Relaxed structures from a DFT study of a regular Zn-O bond near the interface of amorphous SiO2 on amorphous InGaZnO4

They can include metastable forms and reference structures, such as a clean host or a free molecule. Learned potentials proposed many of the starting structures, and made any amorphous part.

A reaction's end (Ga20H3In20NO150Si35Zn20), relaxed in r2SCAN:
249
Lattice="11 0 0 0 11 0 0 0 26.3236" pbc="T T T"
O 7.639 9.933 0.135
Si 9.326 10.136 0.165
O 4.673 10.249 0.213
O 6.691 1.851 0.344
O 4.645 3.735 0.516
Zn 0.482 5.729 0.545
O 1.599 7.413 0.523
Zn 8.776 2.195 0.649
Ga 6.276 0.103 0.692
O 9.668 0.565 0.734
O 2.172 2.456 0.725
O 1.999 10.369 0.793
In 5.448 5.757 0.896
O 9.583 5.96 0.933
O 6.736 7.391 1.071
O 10.039 8.993 1.101
Ga 0.949 8.729 1.844
In 8.711 7.514 1.874
Zn 3.022 3.857 1.951
In 1.87 0.98 2.192
O 9.031 3.277 2.221
O 1.09 4.71 2.178
O 6.098 10.799 2.477
O 4.334 5.395 2.643
Zn 4.622 9.397 2.59
O 2.723 8.454 2.797
Ga 10.697 3.62 2.86
O 10.963 7.469 3.041
O 6.023 2.844 3.145
O 0.734 10.23 3.146
O 0.459 2.026 3.332
O 3.513 10.93 3.272
O 3.161 2.534 3.423
Zn 7.875 2.477 3.502
O 8.198 8.541 3.623
Zn 3.702 6.997 3.699
Ga 5.581 4.511 3.763
Zn 7.425 10.279 3.84
O 7.039 5.637 3.888
Zn 0.837 5.917 3.859
In 5.047 1.198 3.966
Ga 2.273 9.826 4.119
O 8.572 0.816 4.249
O 5.163 8.242 4.181
O 10.393 4.551 4.493
In 10.66 0.608 4.653
Zn 6.853 7.422 4.816
In 9.99 8.191 4.755
O 2.45 6.152 4.899
Ga 2.58 2.22 5.149
O 6.173 10.887 5.255
O 1.779 0.567 5.374
O 4.793 4.595 5.426
In 8.425 4.958 5.353
O 7.317 3.164 5.563
O 2.696 9.014 5.679
O 8.617 6.979 5.831
O 10.597 9.839 5.763
O 4.286 1.899 5.888
Zn 5.038 9.318 5.917
O 0.22 7.012 6.075
In 7.942 1.241 6.347
O 10.133 1.876 6.295
O 1.894 3.571 6.257
Zn 10.894 3.67 6.305
Ga 3.181 4.995 6.252
Ga 1.923 7.536 6.481
Ga 5.659 3.517 6.709
O 6.221 7.944 6.893
In 2.022 10.499 7.223
O 9.466 4.784 7.269
O 3.046 6.4 7.417
Ga 10.021 6.639 7.472
O 4.269 10.154 7.542
O 8.186 10.509 7.468
Ga 4.534 0.975 7.623
O 6.162 1.839 7.594
O 6.61 4.924 7.635
Zn 10.057 9.832 7.632
Ga 7.526 8.828 7.838
O 4.032 3.918 7.876
O 1.595 8.63 8.143
O 2.777 1.276 8.187
Zn 10.39 1.674 8.314
Zn 5.656 6.615 8.314
O 9.223 8.127 8.269
O 0.346 0.009 8.434
O 8.515 2.227 8.441
Ga 2.42 3.051 8.416
Ga 7.986 4.038 8.565
O 0.582 3.265 8.725
O 0.373 6.169 8.752
Ga 6.851 1.469 9.394
In 2.293 6.975 9.37
O 4.364 7.638 9.461
Ga 10.787 4.685 9.633
O 6.847 9.08 9.554
O 5.066 0.716 9.667
In 4.771 9.62 9.695
Zn 4.863 4.13 9.806
O 6.645 3.307 9.897
O 8.951 4.912 9.904
Zn 0.951 9.665 9.943
O 3.153 3.061 10.218
O 6.269 6.094 10.4
O 3.477 5.582 10.556
O 2.859 10.133 10.707
In 8.384 9.607 10.829
O 10.322 10.336 10.797
O 7.701 0.706 10.856
In 3.174 1.142 10.919
O 1.392 8.025 11.057
Ga 7.925 5.866 11.176
O 0.541 4.989 11.299
Ga 4.775 6.75 11.288
O 9.787 2.551 11.378
Zn 2.373 4.285 11.498
O 8.97 7.315 11.616
Ga 10.58 0.915 11.748
In 7.753 2.715 11.762
O 1.284 1.601 11.905
O 4.752 8.51 12.024
O 5.728 2.534 12.322
In 0.143 6.923 12.309
Zn 10.586 3.855 12.593
O 7.619 4.684 12.565
In 2.693 8.96 12.693
O 7.561 9.474 12.744
O 3.621 1.133 13.009
O 4.567 5.742 13.058
O 9.93 0.082 13.335
O 2.448 4.194 13.43
O 2.184 6.895 13.361
Zn 7.913 0.248 13.51
Si 5.123 1.558 13.504
Zn 8.507 7.919 13.503
Ga 5.756 9.223 13.49
O 5.941 0.15 13.623
O 10.249 5.52 13.626
O 10.398 8.414 13.641
O 1.363 10.186 13.741
In 1.9 2.036 13.92
O 8.217 2.119 13.946
In 5.962 4.243 13.864
Si 3.108 5.65 13.865
O 10.859 2.693 14.119
Si 10.816 9.913 14.091
O 6.657 7.801 14.385
O 4.085 9.258 14.494
O 5.123 2.548 14.756
Si 9.453 2.553 14.929
Si 9.75 5.464 15.161
O 8.651 6.661 15.39
O 9.076 4.035 15.491
O 6.338 5.337 15.506
O 3.39 5.692 15.463
Si 7 6.761 15.595
O 10.303 10.042 15.641
O 2.192 2.09 15.885
O 0.013 5.694 16.132
Si 4.056 9.745 16.055
O 9.681 1.556 16.179
O 5.374 10.652 16.28
O 2.744 10.576 16.482
Si 9.482 0.016 16.632
O 7.878 10.761 16.585
O 4.389 3.791 17.016
Si 3.575 5.162 16.984
O 6.649 7.431 17.027
Si 2.496 1.084 17.073
O 4.211 8.514 17.086
Si 6.484 0.231 17.281
O 6.318 1.837 17.412
O 2.084 4.998 17.629
Si 0.554 5.515 17.627
Si 5.249 7.539 17.842
Si 4.962 2.597 17.912
O 4.442 6.152 17.945
O 3.79 1.482 17.99
O 1.256 1.084 18.105
O 9.997 10.754 18.136
O 0.484 6.99 18.313
O 10.584 4.522 18.479
O 6.355 10.606 18.782
Si 10.974 0.732 18.981
O 10.072 2.04 19.307
O 5.73 8.101 19.303
O 5.337 3.215 19.373
O 2.535 8.054 19.649
Si 10.387 3.546 19.755
Si 1.064 7.386 19.754
Si 5.79 9.62 19.918
O 0.456 0.035 20.344
O 3.18 4.304 20.442
O 4.265 9.917 20.379
H 7.686 6.148 20.537
O 0.078 8.434 20.509
O 0.751 3.477 20.613
Si 4.739 3.963 20.654
O 9.186 4.104 20.723
O 1.147 6.047 20.651
H 7.88 7.766 20.701
H 9.189 6.796 20.767
O 5.452 5.406 20.946
Si 3.276 8.761 20.917
N 8.211 6.864 21.033
Si 1.755 4.622 21.103
O 6.676 9.687 21.273
Si 0.594 9.768 21.313
O 4.006 7.59 21.771
O 2.124 9.492 21.779
O 4.925 3.036 21.96
Si 5.011 6.388 22.176
Si 8.85 3.883 22.302
O 7.518 2.998 22.469
O 10.758 10.047 22.635
O 5.985 0.834 22.709
O 1.85 4.666 22.704
O 6.358 7.021 22.744
Si 6.68 10.378 22.782
Si 6.065 2.42 22.921
O 10.163 3.275 23.011
Si 7.971 6.882 23.013
O 9.002 8.159 22.962
O 8.587 5.316 23.079
O 8.246 10.665 23.106
O 4.313 5.45 23.314
Si 9.442 9.639 23.444
Si 2.87 4.975 23.905
O 5.983 9.501 23.921
O 5.745 2.834 24.454
Si 10.572 3.325 24.593
O 2.359 6.273 24.738
O 7.777 6.94 24.726
O 0.715 2.212 24.85
O 2.929 3.596 24.762
O 9.817 9.751 24.996
O 2.988 0.837 25.142
O 10.954 4.814 25.146
O 2.84 9.018 25.087
O 9.129 3.102 25.331
Si 2.232 2.274 25.435
In 8.728 5.251 25.539
In 6.343 8.316 25.525
Si 2.793 7.503 25.709
Si 3.123 10.397 25.932
Si 5.937 3.177 26.027
O 4.362 7.216 26.131
O 6.887 4.507 26.22

A reaction's end (Ga20H3In20NO150Si35Zn20), relaxed in r2SCAN:
249
Lattice="11 0 0 0 11 0 0 0 26.3236" pbc="T T T"
O 7.641 9.942 0.13
Si 9.328 10.145 0.16
O 4.676 10.258 0.205
O 6.693 1.86 0.337
O 4.647 3.744 0.509
Zn 0.485 5.739 0.539
O 1.601 7.423 0.517
Zn 8.778 2.204 0.642
Ga 6.279 0.112 0.686
O 9.669 0.574 0.73
O 2.175 2.465 0.719
O 2.002 10.378 0.786
In 5.45 5.766 0.889
O 9.585 5.969 0.927
O 6.738 7.4 1.065
O 10.041 9.001 1.095
Ga 0.951 8.737 1.837
Zn 3.024 3.866 1.945
In 8.713 7.523 1.868
In 1.873 0.989 2.185
O 9.033 3.287 2.215
O 1.092 4.719 2.172
O 6.1 10.807 2.47
O 4.336 5.404 2.637
Zn 4.625 9.405 2.584
O 2.726 8.462 2.79
Ga 10.7 3.628 2.853
O 10.966 7.478 3.034
O 6.025 2.852 3.138
O 0.737 10.239 3.139
O 0.462 2.034 3.325
O 3.515 10.939 3.266
O 3.163 2.543 3.416
Zn 7.877 2.486 3.495
O 8.2 8.55 3.616
Zn 3.704 7.006 3.692
Ga 5.583 4.52 3.757
Zn 7.428 10.288 3.834
O 7.041 5.645 3.881
Zn 0.84 5.926 3.852
In 5.049 1.206 3.96
Ga 2.276 9.835 4.112
O 8.574 0.825 4.242
O 5.165 8.25 4.175
O 10.396 4.56 4.487
In 10.662 0.617 4.646
In 9.993 8.199 4.748
Zn 6.856 7.431 4.81
O 2.452 6.161 4.893
Ga 2.582 2.229 5.142
O 6.175 10.896 5.249
In 8.428 4.967 5.346
O 1.781 0.576 5.367
O 4.795 4.604 5.419
O 7.32 3.173 5.556
O 2.698 9.023 5.673
O 8.619 6.988 5.824
O 10.599 9.848 5.756
O 4.288 1.908 5.881
Zn 5.04 9.327 5.911
O 0.222 7.021 6.068
Ga 3.184 5.004 6.245
In 7.944 1.25 6.34
O 10.135 1.885 6.289
O 1.897 3.58 6.251
Zn 10.896 3.679 6.298
Ga 1.926 7.545 6.474
Ga 5.662 3.526 6.703
O 6.223 7.954 6.887
In 2.025 10.508 7.216
O 9.468 4.793 7.262
O 3.049 6.409 7.41
Ga 10.023 6.648 7.465
O 4.272 10.163 7.536
O 8.188 10.519 7.463
Ga 4.537 0.984 7.617
O 6.164 1.848 7.588
O 6.612 4.933 7.629
Zn 10.059 9.841 7.625
Ga 7.528 8.837 7.832
O 4.034 3.927 7.87
O 1.597 8.639 8.136
O 2.779 1.285 8.181
Zn 10.392 1.683 8.307
Zn 5.659 6.624 8.308
O 9.226 8.136 8.262
O 0.349 0.018 8.428
O 8.517 2.236 8.435
Ga 2.421 3.06 8.409
Ga 7.988 4.048 8.558
O 0.584 3.273 8.718
O 0.376 6.178 8.746
Ga 6.854 1.478 9.387
In 2.295 6.984 9.363
O 4.366 7.647 9.455
O 6.849 9.089 9.548
Ga 10.79 4.694 9.626
O 5.068 0.726 9.661
In 4.774 9.629 9.688
Zn 4.865 4.139 9.799
O 6.648 3.316 9.89
O 8.953 4.921 9.897
Zn 0.953 9.674 9.936
O 3.155 3.07 10.211
O 6.272 6.104 10.394
O 3.48 5.591 10.55
O 2.861 10.142 10.701
O 7.703 0.715 10.849
In 8.386 9.617 10.823
O 10.324 10.345 10.791
In 3.176 1.151 10.912
O 1.394 8.034 11.05
Ga 7.928 5.875 11.17
O 0.543 4.999 11.293
Ga 4.777 6.759 11.281
O 9.789 2.561 11.371
Zn 2.376 4.294 11.492
O 8.973 7.324 11.61
Ga 10.582 0.924 11.742
In 7.756 2.724 11.755
O 1.287 1.611 11.899
O 4.755 8.52 12.017
O 5.731 2.543 12.316
In 0.146 6.933 12.303
Zn 10.588 3.865 12.586
O 7.622 4.693 12.559
In 2.695 8.97 12.686
O 7.564 9.483 12.739
O 3.624 1.143 13.003
O 4.57 5.751 13.052
O 9.932 0.092 13.329
O 2.451 4.204 13.424
O 2.186 6.904 13.354
Zn 7.915 0.258 13.505
Si 5.125 1.567 13.497
Zn 8.509 7.928 13.496
Ga 5.759 9.232 13.483
O 5.944 0.159 13.617
O 10.252 5.53 13.619
O 10.401 8.424 13.635
O 1.365 10.195 13.735
In 1.903 2.046 13.914
O 8.22 2.128 13.94
In 5.964 4.253 13.857
Si 3.111 5.659 13.859
O 10.861 2.702 14.113
Si 10.819 9.922 14.084
O 6.659 7.81 14.378
O 4.088 9.267 14.487
O 5.125 2.558 14.75
Si 9.455 2.562 14.922
Si 9.753 5.474 15.154
O 8.653 6.671 15.383
O 9.079 4.045 15.485
O 6.341 5.346 15.5
O 3.392 5.702 15.456
Si 7.002 6.769 15.588
O 10.306 10.051 15.635
O 2.193 2.098 15.88
Si 4.058 9.754 16.049
O 0.016 5.704 16.125
O 9.684 1.565 16.173
O 5.376 10.661 16.273
O 2.746 10.585 16.475
Si 9.484 0.025 16.625
O 7.881 10.771 16.577
O 4.391 3.8 17.01
Si 3.577 5.171 16.977
O 6.651 7.44 17.02
Si 2.498 1.092 17.067
O 4.214 8.523 17.08
Si 6.486 0.24 17.273
O 6.32 1.847 17.405
O 2.086 5.008 17.623
Si 0.556 5.525 17.621
Si 5.252 7.548 17.835
Si 4.964 2.606 17.905
O 4.445 6.162 17.938
O 3.793 1.492 17.983
O 1.259 1.09 18.101
O 9.999 10.764 18.13
O 0.486 7.001 18.306
O 10.586 4.533 18.472
O 6.359 10.615 18.774
Si 10.975 0.741 18.975
O 10.074 2.051 19.299
O 5.733 8.111 19.296
O 5.34 3.224 19.366
O 2.538 8.063 19.642
Si 10.389 3.557 19.748
Si 1.067 7.395 19.747
Si 5.793 9.629 19.911
O 0.454 0.045 20.34
O 3.182 4.313 20.435
O 4.269 9.927 20.371
H 7.693 6.159 20.529
O 0.081 8.444 20.502
O 0.753 3.487 20.605
Si 4.742 3.972 20.647
O 1.15 6.056 20.644
O 9.189 4.114 20.717
H 7.883 7.777 20.696
H 9.194 6.81 20.763
O 5.454 5.416 20.939
Si 3.279 8.771 20.91
N 8.216 6.875 21.028
Si 1.758 4.632 21.096
O 6.679 9.697 21.266
Si 0.596 9.778 21.308
O 4.009 7.6 21.764
O 2.127 9.503 21.771
O 4.928 3.045 21.953
Si 5.013 6.398 22.169
Si 8.853 3.892 22.296
O 7.521 3.006 22.462
O 10.763 10.054 22.631
O 5.988 0.843 22.704
O 1.852 4.675 22.697
O 6.361 7.03 22.736
Si 6.684 10.387 22.775
Si 6.068 2.43 22.915
O 10.166 3.284 23.004
Si 7.973 6.891 23.007
O 9.004 8.168 22.959
O 8.589 5.326 23.073
O 8.251 10.675 23.098
O 4.315 5.459 23.307
Si 9.445 9.648 23.438
Si 2.872 4.984 23.898
O 5.988 9.51 23.914
O 5.748 2.845 24.447
Si 10.574 3.334 24.587
O 2.361 6.282 24.731
O 7.777 6.948 24.721
O 0.718 2.221 24.843
O 2.932 3.605 24.755
O 9.819 9.763 24.99
O 2.991 0.846 25.136
O 10.956 4.823 25.14
O 2.842 9.027 25.079
O 9.131 3.11 25.324
Si 2.235 2.283 25.428
In 8.731 5.26 25.533
In 6.344 8.326 25.519
Si 2.795 7.512 25.702
Si 3.126 10.406 25.925
Si 5.94 3.186 26.02
O 4.364 7.224 26.124
O 6.89 4.516 26.215

A reaction's end (Ga20H3In20NO150Si35Zn20), relaxed in r2SCAN:
249
Lattice="11 0 0 0 11 0 0 0 26.3236" pbc="T T T"
Si 9.309 10.1 0.103
O 4.699 10.287 0.142
O 7.616 9.988 0.167
O 6.707 1.903 0.354
O 9.755 0.565 0.472
O 4.635 3.763 0.541
O 1.547 7.47 0.502
Zn 8.813 2.156 0.604
Zn 0.469 5.778 0.569
Ga 6.263 0.174 0.708
O 2.14 2.512 0.709
O 2.021 10.428 0.776
In 5.42 5.798 0.924
O 9.57 5.998 1.017
O 6.699 7.441 1.134
O 10 9.036 1.143
In 8.68 7.561 1.929
Ga 0.894 8.749 1.867
Zn 2.984 3.895 1.951
In 1.834 1.019 2.166
O 9.021 3.245 2.174
O 1.054 4.744 2.192
O 6.051 10.845 2.474
O 4.281 5.424 2.647
Zn 4.573 9.437 2.591
O 2.641 8.487 2.795
Ga 10.662 3.64 2.854
O 5.991 2.883 3.134
O 10.904 7.504 3.073
O 0.69 10.287 3.111
O 0.438 2.056 3.342
O 3.465 10.96 3.253
O 3.134 2.567 3.414
Zn 7.84 2.499 3.473
Zn 3.628 7.03 3.678
O 8.162 8.596 3.665
Ga 5.54 4.543 3.759
In 4.985 1.248 3.947
O 7.006 5.662 3.866
Zn 0.763 5.94 3.888
Zn 7.359 10.32 3.873
O 5.105 8.263 4.109
Ga 2.212 9.876 4.118
O 8.54 0.844 4.233
O 10.321 4.564 4.481
In 10.625 0.617 4.651
Zn 6.793 7.45 4.772
In 9.947 8.216 4.806
O 2.398 6.175 4.897
Ga 2.526 2.253 5.135
O 6.07 10.931 5.23
O 1.766 0.588 5.358
O 4.761 4.644 5.423
In 8.367 4.986 5.362
O 7.266 3.184 5.557
O 2.686 9.025 5.65
O 8.568 7.003 5.841
O 10.746 9.824 5.751
O 4.243 1.965 5.889
Zn 4.946 9.358 5.853
O 0.199 6.99 6.088
O 1.825 3.608 6.214
Ga 3.127 4.995 6.229
O 10.108 1.879 6.291
Zn 10.834 3.683 6.302
In 7.913 1.274 6.351
Ga 1.911 7.548 6.461
Ga 5.596 3.509 6.687
O 6.135 7.944 6.746
O 8.223 10.373 7.108
In 1.961 10.499 7.208
O 9.408 4.791 7.266
O 3.145 6.453 7.37
Ga 10.015 6.619 7.501
O 4.195 10.17 7.511
Ga 4.47 0.985 7.609
O 6.105 1.841 7.594
Zn 10.038 9.801 7.593
O 6.504 4.913 7.666
Ga 7.493 8.774 7.693
O 3.955 3.947 7.863
Zn 5.299 6.612 7.971
O 1.565 8.601 8.116
O 2.712 1.296 8.17
Zn 10.349 1.671 8.313
O 9.182 8.106 8.256
O 8.458 2.223 8.407
O 0.292 10.991 8.423
Ga 2.384 3.069 8.459
Ga 7.919 4.046 8.591
O 0.541 3.25 8.738
O 0.391 6.125 8.743
O 6.799 9.257 9.327
Ga 6.742 1.521 9.403
In 2.276 6.998 9.385
O 4.385 7.6 9.414
In 4.721 9.597 9.637
O 4.99 0.718 9.651
Ga 10.771 4.672 9.672
Zn 4.885 4.205 9.788
O 8.93 4.914 9.897
Zn 0.872 9.638 9.948
O 6.632 3.314 9.965
O 3.165 3.052 10.226
O 3.438 5.581 10.524
O 6.241 5.977 10.576
O 2.78 10.103 10.608
In 8.248 9.72 10.745
O 10.225 10.333 10.747
O 7.639 0.742 10.793
In 3.1 1.103 10.843
O 1.335 8.006 11.078
Ga 7.94 5.9 11.17
O 0.568 4.934 11.309
Ga 4.74 6.695 11.314
O 9.778 2.52 11.469
Zn 2.432 4.259 11.537
O 9.103 7.164 11.726
Ga 10.528 0.851 11.777
O 1.249 1.532 11.909
In 7.772 2.546 11.906
O 4.514 8.408 11.998
O 7.197 8.957 12.267
In 0.133 6.843 12.371
O 5.764 2.527 12.46
O 7.673 4.642 12.639
Zn 10.878 3.697 12.66
In 2.601 8.947 12.703
O 3.654 0.975 12.896
O 4.444 5.548 13.04
H 8.454 4.814 13.202
O 9.895 10.971 13.326
O 2.13 6.861 13.4
Ga 5.705 9.021 13.367
O 6.045 0.017 13.464
Si 5.135 1.361 13.478
O 2.298 4.142 13.462
Zn 8.49 8.051 13.463
O 10.213 5.354 13.639
O 10.558 8.396 13.726
O 1.395 10.314 13.788
Si 3.005 5.575 13.883
In 1.889 1.637 13.972
In 5.664 4.056 14.022
Zn 7.928 0.078 14.103
O 8.245 2.008 14.103
O 10.898 2.517 14.169
O 6.283 7.405 14.212
Si 10.85 9.918 14.157
O 4.132 9.337 14.474
O 4.98 2.239 14.809
N 8.04 9.333 14.913
Si 9.519 2.488 15.026
Si 9.736 5.425 15.188
O 8.552 6.546 15.26
H 7.184 9.188 15.434
O 6.401 5.08 15.543
O 3.389 5.643 15.46
Si 6.891 6.589 15.46
O 9.143 3.975 15.553
H 8.744 9.167 15.611
O 10.494 10.157 15.746
O 2.161 2.059 15.907
Si 4.185 9.781 16.045
O 10.975 5.767 16.149
O 9.796 1.591 16.338
O 5.583 10.593 16.316
O 2.881 10.625 16.476
Si 9.663 0.062 16.824
O 6.604 7.329 16.886
O 4.394 3.806 17.018
Si 3.557 5.169 17.004
O 4.242 8.518 17.038
O 8.068 10.865 17.016
Si 2.585 1.103 17.108
Si 6.566 0.292 17.405
O 6.392 1.905 17.385
O 2.061 5.005 17.622
Si 0.536 5.544 17.638
Si 5.274 7.537 17.792
Si 5.031 2.632 17.903
O 4.417 6.176 17.946
O 3.908 1.484 17.97
O 1.443 1.125 18.25
O 0.489 7.017 18.32
O 10.289 10.707 18.26
O 10.59 4.527 18.476
O 6.277 10.749 18.899
Si 0.156 0.764 19.117
O 5.789 8.159 19.212
O 10.171 2.034 19.342
O 5.384 3.211 19.377
O 2.55 8.075 19.65
Si 10.389 3.569 19.765
Si 1.069 7.423 19.756
Si 5.798 9.627 19.937
O 3.172 4.234 20.401
O 4.271 9.895 20.412
O 0.589 0.119 20.524
O 0.115 8.502 20.494
Si 4.734 3.923 20.649
O 0.725 3.541 20.669
O 9.143 4.092 20.681
O 1.203 6.086 20.65
O 5.422 5.365 20.927
Si 3.294 8.735 20.936
Si 1.786 4.655 21.095
O 6.666 9.711 21.295
Si 0.65 9.762 21.38
O 4.053 7.563 21.761
O 2.163 9.424 21.861
O 4.917 3.004 21.969
Si 5.077 6.379 22.134
Si 8.815 3.96 22.258
O 7.505 3.055 22.501
O 6.494 7.02 22.523
O 1.962 4.729 22.69
O 10.777 9.945 22.701
O 6.03 0.838 22.819
O 8.94 8.064 22.839
Si 6.692 10.361 22.796
Si 6.07 2.436 22.949
O 10.139 3.398 22.997
O 8.557 5.418 22.982
O 8.269 10.61 23.117
Si 7.913 6.894 23.237
O 4.432 5.514 23.373
Si 9.415 9.522 23.406
Si 2.959 5.035 23.905
O 6.013 9.42 23.903
O 5.737 2.883 24.475
Si 10.562 3.418 24.566
O 2.403 6.317 24.738
O 0.73 2.327 24.8
O 2.972 3.66 24.773
O 7.675 6.944 24.851
O 9.7 9.473 24.985
O 2.986 0.902 25.125
O 2.836 9.067 25.075
O 10.908 4.909 25.159
O 9.131 3.155 25.325
Si 2.236 2.347 25.416
In 6.226 8.434 25.649
In 8.722 5.251 25.66
Si 2.766 7.56 25.715
Si 3.121 10.456 25.903
Si 5.926 3.219 26.044
O 4.322 7.29 26.208
O 6.862 4.555 26.255

A reaction's end (Ga20H3In20NO150Si35Zn20), relaxed in HSE06:
249
Lattice="11 0 0 0 11 0 0 0 26.3236" pbc="T T T"
O 7.625 9.932 0.138
Si 9.31 10.134 0.15
O 4.669 10.289 0.153
O 6.679 1.859 0.347
O 4.644 3.746 0.501
Zn 0.46 5.753 0.543
O 1.599 7.431 0.523
Zn 8.772 2.2 0.619
Ga 6.257 0.107 0.678
O 9.654 0.568 0.685
O 2.176 2.447 0.715
O 2.018 10.383 0.79
In 5.428 5.76 0.878
O 9.559 5.991 0.918
O 6.73 7.378 1.034
O 10.025 9.008 1.102
In 8.688 7.544 1.838
Ga 0.954 8.735 1.85
Zn 3.012 3.848 1.947
In 1.875 0.979 2.187
O 9.032 3.264 2.207
O 1.068 4.706 2.167
O 6.074 10.788 2.46
O 4.34 5.394 2.636
Zn 4.611 9.399 2.634
O 2.728 8.461 2.808
Ga 10.692 3.607 2.852
O 10.975 7.478 3.039
O 0.74 10.236 3.127
O 6.002 2.83 3.172
O 0.443 2.007 3.309
O 3.501 10.935 3.296
O 3.133 2.526 3.418
Zn 7.862 2.484 3.483
O 8.191 8.543 3.592
Zn 3.688 6.991 3.707
Ga 5.562 4.502 3.771
Zn 0.829 5.91 3.846
Zn 7.423 10.292 3.82
O 7.024 5.608 3.895
In 5.035 1.188 3.974
Ga 2.253 9.832 4.127
O 8.559 0.831 4.247
O 5.156 8.227 4.204
O 10.381 4.539 4.483
In 10.643 0.613 4.64
In 9.973 8.174 4.732
Zn 6.855 7.409 4.786
O 2.434 6.147 4.905
Ga 2.562 2.204 5.144
O 6.168 10.885 5.24
In 8.429 4.958 5.339
O 1.748 0.56 5.375
O 4.771 4.582 5.432
O 7.315 3.181 5.578
O 2.655 9.015 5.686
O 10.551 9.837 5.707
O 8.602 6.972 5.789
O 4.262 1.878 5.87
Zn 5.06 9.316 5.931
O 0.201 7.029 6.078
O 1.88 3.562 6.238
In 7.935 1.258 6.339
O 10.118 1.872 6.287
Zn 10.881 3.666 6.3
Ga 3.158 4.984 6.256
Ga 1.905 7.532 6.488
Ga 5.659 3.537 6.717
O 6.231 7.962 6.93
In 2.007 10.495 7.223
O 9.453 4.802 7.26
O 3.002 6.382 7.424
Ga 10.02 6.642 7.474
O 4.258 10.163 7.535
O 8.182 10.531 7.45
Ga 4.509 0.985 7.601
O 6.135 1.85 7.58
Zn 10.047 9.832 7.58
O 6.589 4.923 7.664
O 4.003 3.897 7.873
Ga 7.529 8.861 7.852
O 2.754 1.269 8.156
O 9.216 8.133 8.235
O 1.601 8.633 8.154
Zn 10.371 1.669 8.308
O 8.49 2.24 8.427
Ga 2.399 3.03 8.424
Zn 5.699 6.643 8.357
O 0.325 10.992 8.423
Ga 7.977 4.044 8.565
O 0.567 3.268 8.719
O 0.366 6.178 8.762
Ga 6.81 1.5 9.376
In 2.295 6.982 9.373
O 4.357 7.655 9.479
Ga 10.788 4.693 9.633
O 6.845 9.132 9.56
O 5.036 0.727 9.655
In 4.75 9.637 9.663
Zn 4.831 4.104 9.788
O 6.627 3.32 9.904
O 8.954 4.893 9.905
Zn 0.931 9.659 9.955
O 3.122 3.035 10.224
O 6.302 6.153 10.409
O 3.5 5.577 10.545
O 2.865 10.137 10.722
O 7.671 0.743 10.818
In 8.35 9.707 10.839
O 10.307 10.358 10.82
In 3.177 1.135 10.966
O 1.392 8.011 11.068
Ga 7.941 5.853 11.183
O 0.538 4.982 11.302
Ga 4.786 6.753 11.288
O 9.787 2.52 11.421
Zn 2.377 4.3 11.494
O 8.999 7.274 11.645
Ga 10.601 0.904 11.814
In 7.758 2.694 11.765
O 1.302 1.582 11.961
O 4.745 8.493 12.055
O 5.75 2.519 12.335
In 0.138 6.915 12.319
Zn 10.582 3.848 12.604
O 7.618 4.657 12.552
In 2.699 8.931 12.699
O 7.566 9.493 12.747
O 3.639 1.157 13.038
O 4.579 5.726 13.056
O 9.947 0.051 13.381
O 2.469 4.191 13.429
O 2.2 6.878 13.358
Si 5.147 1.56 13.522
Zn 8.513 7.924 13.485
Ga 5.762 9.218 13.5
Zn 7.928 0.229 13.626
O 10.267 5.506 13.644
O 5.952 0.149 13.652
O 10.403 8.39 13.67
O 1.376 10.125 13.756
In 5.98 4.246 13.862
Si 3.128 5.643 13.868
In 1.932 2.078 13.951
O 8.25 2.108 13.97
O 10.882 2.689 14.133
Si 10.836 9.878 14.124
O 6.696 7.815 14.4
O 4.107 9.257 14.51
O 5.155 2.562 14.76
Si 9.483 2.545 14.948
Si 9.77 5.455 15.177
O 8.671 6.644 15.409
O 9.108 4.023 15.515
O 6.354 5.348 15.488
O 3.405 5.679 15.463
Si 7.029 6.759 15.599
O 10.327 10.019 15.676
O 2.187 2.059 15.914
O 0.033 5.697 16.142
Si 4.08 9.739 16.067
O 9.721 1.541 16.189
O 5.393 10.649 16.299
O 2.769 10.56 16.502
Si 9.505 0.009 16.647
O 7.897 10.781 16.572
O 4.391 3.785 17.03
Si 3.59 5.162 16.987
O 6.675 7.417 17.034
Si 2.508 1.06 17.098
O 4.242 8.505 17.087
Si 6.504 0.236 17.287
O 6.323 1.838 17.426
O 2.1 5.014 17.633
Si 0.571 5.527 17.635
Si 5.276 7.532 17.841
Si 4.965 2.592 17.924
O 4.465 6.15 17.938
O 3.8 1.476 18.004
O 1.279 1.03 18.141
O 9.994 10.753 18.157
O 0.5 7.003 18.314
O 10.601 4.539 18.486
O 6.397 10.603 18.781
Si 10.976 0.726 19
O 10.092 2.052 19.287
O 5.756 8.104 19.296
O 5.337 3.208 19.382
O 2.551 8.071 19.639
Si 10.389 3.554 19.75
Si 1.088 7.394 19.751
Si 5.815 9.621 19.907
O 0.414 0.046 20.383
O 4.292 9.922 20.358
O 3.173 4.261 20.462
H 7.685 6.146 20.519
O 0.107 8.436 20.514
O 0.739 3.49 20.624
O 1.185 6.052 20.635
Si 4.735 3.946 20.664
O 9.178 4.095 20.708
H 7.862 7.763 20.687
H 9.179 6.808 20.752
O 5.427 5.399 20.939
Si 3.295 8.777 20.901
N 8.202 6.865 21.016
Si 1.755 4.623 21.108
O 6.695 9.692 21.261
Si 0.61 9.768 21.324
O 4.015 7.604 21.756
O 2.152 9.523 21.756
O 4.942 3.023 21.965
Si 4.999 6.389 22.164
Si 8.849 3.883 22.288
O 7.528 2.989 22.464
O 6.012 0.828 22.722
O 1.833 4.689 22.706
O 6.353 7.004 22.725
O 10.799 9.998 22.668
Si 6.714 10.377 22.768
Si 6.082 2.413 22.924
O 8.996 8.146 22.943
O 10.163 3.287 23
Si 7.964 6.873 22.989
O 8.58 5.314 23.052
O 8.284 10.661 23.066
O 4.291 5.463 23.301
Si 9.452 9.615 23.432
Si 2.855 4.989 23.904
O 6.035 9.489 23.903
O 5.76 2.836 24.452
Si 10.56 3.355 24.581
O 2.355 6.283 24.745
O 7.769 6.929 24.7
O 2.913 3.608 24.756
O 0.696 2.244 24.855
O 9.784 9.713 24.99
O 2.951 0.845 25.111
O 10.929 4.841 25.136
O 2.829 9.029 25.079
O 9.118 3.134 25.315
Si 2.216 2.284 25.424
In 8.714 5.264 25.536
In 6.356 8.312 25.505
Si 2.788 7.519 25.707
Si 3.116 10.416 25.91
Si 5.937 3.184 26.023
O 4.354 7.227 26.126
O 6.878 4.516 26.22
